Relaxed structures from a DFT study of Mo(NH2)(OH) adsorbed on Mo/N-terminated β-Mo2N(001)

They can include metastable forms and reference structures, such as a clean host or a free molecule. Learned potentials proposed many of the starting structures, and made any amorphous part.

A slab (H3Mo73N37O), relaxed in rev-vdW-DF2 with the first 72 atoms held:
114
Lattice="12.0037 0 0 -3.0009 9.0027 0 0 0 25" pbc="T T F"
Mo 1.511 1.5 6
Mo 7.512 1.5 6
Mo -1.49 4.501 6
Mo 4.511 4.501 6
Mo 1.51 7.502 6
Mo 7.512 7.502 6
N 0.01 0 6.094
N 6.012 0 6.094
N 3.011 3.001 6.094
N 9.013 3.001 6.094
N 0.01 6.002 6.094
N 6.012 6.002 6.094
Mo 4.511 1.5 6.188
Mo 10.513 1.5 6.188
Mo 1.511 4.501 6.188
Mo 7.512 4.501 6.188
Mo -1.49 7.502 6.188
Mo 4.511 7.502 6.188
Mo 3.011 0 7.997
Mo 9.013 0 7.997
Mo 0.01 3.001 7.997
Mo 6.012 3.001 7.997
Mo 3.011 6.002 7.997
Mo 9.013 6.002 7.997
N 1.511 1.5 8.091
N 7.512 1.5 8.091
N -1.49 4.501 8.091
N 4.511 4.501 8.091
N 1.51 7.502 8.091
N 7.512 7.502 8.091
Mo 0.01 0 8.185
Mo 6.012 0 8.185
Mo 3.011 3.001 8.185
Mo 9.013 3.001 8.185
Mo 0.01 6.002 8.185
Mo 6.012 6.002 8.185
Mo 4.511 1.5 9.993
Mo 10.513 1.5 9.993
Mo 1.511 4.501 9.993
Mo 7.512 4.501 9.993
Mo -1.49 7.502 9.993
Mo 4.511 7.502 9.993
N 3.011 0 10.088
N 9.013 0 10.088
N 0.01 3.001 10.088
N 6.012 3.001 10.088
N 3.011 6.002 10.088
N 9.013 6.002 10.088
Mo 1.511 1.5 10.182
Mo 7.512 1.5 10.182
Mo -1.49 4.501 10.182
Mo 4.511 4.501 10.182
Mo 1.51 7.502 10.182
Mo 7.512 7.502 10.182
Mo 0.01 0 11.99
Mo 6.012 0 11.99
Mo 3.011 3.001 11.99
Mo 9.013 3.001 11.99
Mo 0.01 6.002 11.99
Mo 6.012 6.002 11.99
N 4.511 1.5 12.084
N 10.513 1.5 12.084
N 1.511 4.501 12.084
N 7.512 4.501 12.084
N -1.49 7.502 12.084
N 4.511 7.502 12.084
Mo 3.011 0 12.178
Mo 9.013 0 12.178
Mo 0.01 3.001 12.178
Mo 6.012 3.001 12.178
Mo 3.011 6.002 12.178
Mo 9.013 6.002 12.178
N 5.997 0.019 14.045
N 3.008 3.002 14.047
N 0.009 5.998 14.047
N -2.978 8.982 14.045
Mo 1.521 1.491 14.146
N 9.025 2.991 14.067
Mo -1.485 4.477 14.147
Mo 4.505 4.525 14.14
N 6 6.011 14.069
Mo 1.498 7.512 14.146
Mo 4.46 1.458 14.25
Mo 7.529 1.505 14.152
Mo 7.506 4.495 14.233
Mo -1.437 7.546 14.25
Mo 4.515 7.517 14.25
Mo 7.493 7.501 14.152
Mo 10.509 1.486 14.25
Mo 1.509 4.499 14.253
Mo 9.01 0.004 15.986
Mo 0.004 0.053 16.035
Mo 0.011 3.002 15.987
Mo 2.964 2.998 16.041
Mo 5.977 2.983 16
Mo 0.066 6.013 16.042
Mo 3.015 5.999 15.981
Mo 9.037 6.012 16.013
Mo 0.009 9.001 15.982
Mo 3.02 8.951 16.035
Mo 8.894 3.115 16.144
Mo 6.142 5.898 16.143
N 1.518 1.491 16.337
N 7.509 1.453 16.288
N -1.416 4.492 16.273
N 4.448 4.515 16.266
N 1.512 7.515 16.337
N 7.513 7.565 16.282
Mo 7.498 4.492 17.797
O 6.093 3.086 18.149
N 8.931 5.93 18.182
H 6.389 2.214 18.48
H 9.825 5.644 18.597
H 8.658 6.838 18.578

A slab (H3Mo73N37O), relaxed in rev-vdW-DF2 with the first 72 atoms held:
114
Lattice="12.0037 0 0 -3.0009 9.0027 0 0 0 25" pbc="T T F"
Mo 1.511 1.5 6
Mo 7.512 1.5 6
Mo -1.49 4.501 6
Mo 4.511 4.501 6
Mo 1.51 7.502 6
Mo 7.512 7.502 6
N 0.01 0 6.094
N 6.012 0 6.094
N 3.011 3.001 6.094
N 9.013 3.001 6.094
N 0.01 6.002 6.094
N 6.012 6.002 6.094
Mo 4.511 1.5 6.188
Mo 10.513 1.5 6.188
Mo 1.511 4.501 6.188
Mo 7.512 4.501 6.188
Mo -1.49 7.502 6.188
Mo 4.511 7.502 6.188
Mo 3.011 0 7.997
Mo 9.013 0 7.997
Mo 0.01 3.001 7.997
Mo 6.012 3.001 7.997
Mo 3.011 6.002 7.997
Mo 9.013 6.002 7.997
N 1.511 1.5 8.091
N 7.512 1.5 8.091
N -1.49 4.501 8.091
N 4.511 4.501 8.091
N 1.51 7.502 8.091
N 7.512 7.502 8.091
Mo 0.01 0 8.185
Mo 6.012 0 8.185
Mo 3.011 3.001 8.185
Mo 9.013 3.001 8.185
Mo 0.01 6.002 8.185
Mo 6.012 6.002 8.185
Mo 4.511 1.5 9.993
Mo 10.513 1.5 9.993
Mo 1.511 4.501 9.993
Mo 7.512 4.501 9.993
Mo -1.49 7.502 9.993
Mo 4.511 7.502 9.993
N 3.011 0 10.088
N 9.013 0 10.088
N 0.01 3.001 10.088
N 6.012 3.001 10.088
N 3.011 6.002 10.088
N 9.013 6.002 10.088
Mo 1.511 1.5 10.182
Mo 7.512 1.5 10.182
Mo -1.49 4.501 10.182
Mo 4.511 4.501 10.182
Mo 1.51 7.502 10.182
Mo 7.512 7.502 10.182
Mo 0.01 0 11.99
Mo 6.012 0 11.99
Mo 3.011 3.001 11.99
Mo 9.013 3.001 11.99
Mo 0.01 6.002 11.99
Mo 6.012 6.002 11.99
N 4.511 1.5 12.084
N 10.513 1.5 12.084
N 1.511 4.501 12.084
N 7.512 4.501 12.084
N -1.49 7.502 12.084
N 4.511 7.502 12.084
Mo 3.011 0 12.178
Mo 9.013 0 12.178
Mo 0.01 3.001 12.178
Mo 6.012 3.001 12.178
Mo 3.011 6.002 12.178
Mo 9.013 6.002 12.178
N 3.015 2.996 14.03
N 0.011 6.005 14.019
N 3.026 8.984 14.048
N -0.002 0.011 14.063
N 9.017 3.003 14.066
Mo 4.532 4.467 14.064
N 6.009 5.998 14.052
Mo 1.474 7.519 14.076
Mo 1.506 1.543 14.16
Mo 4.516 1.476 14.248
Mo 7.532 1.481 14.162
Mo -1.457 4.514 14.174
Mo 1.469 4.462 14.246
Mo 7.49 7.515 14.17
Mo 4.585 7.564 14.232
Mo 10.484 1.48 14.259
Mo 7.502 4.488 14.263
Mo -1.488 7.524 14.251
Mo 6.031 0.043 16.046
Mo 6.019 2.995 15.966
Mo 8.989 6.002 15.972
Mo 0.011 9.001 15.959
Mo 6.003 8.991 15.996
Mo 2.954 2.965 16.11
Mo 8.988 3.003 16.061
Mo 0.094 3.096 16.065
Mo 0.007 5.943 16.122
Mo 6.058 6.02 16.054
Mo -2.979 8.975 16.053
N 4.572 4.482 16.188
N 1.504 7.567 16.205
N 1.482 1.453 16.316
N 10.45 4.502 16.315
Mo 2.896 5.884 16.265
N 7.536 1.496 16.356
N 7.517 7.521 16.364
Mo 1.779 4.728 17.904
O 3.054 3.163 18.244
N 0.196 6.041 18.284
H 3.977 3.364 18.501
H 0.398 6.993 18.615
H -0.618 5.687 18.799
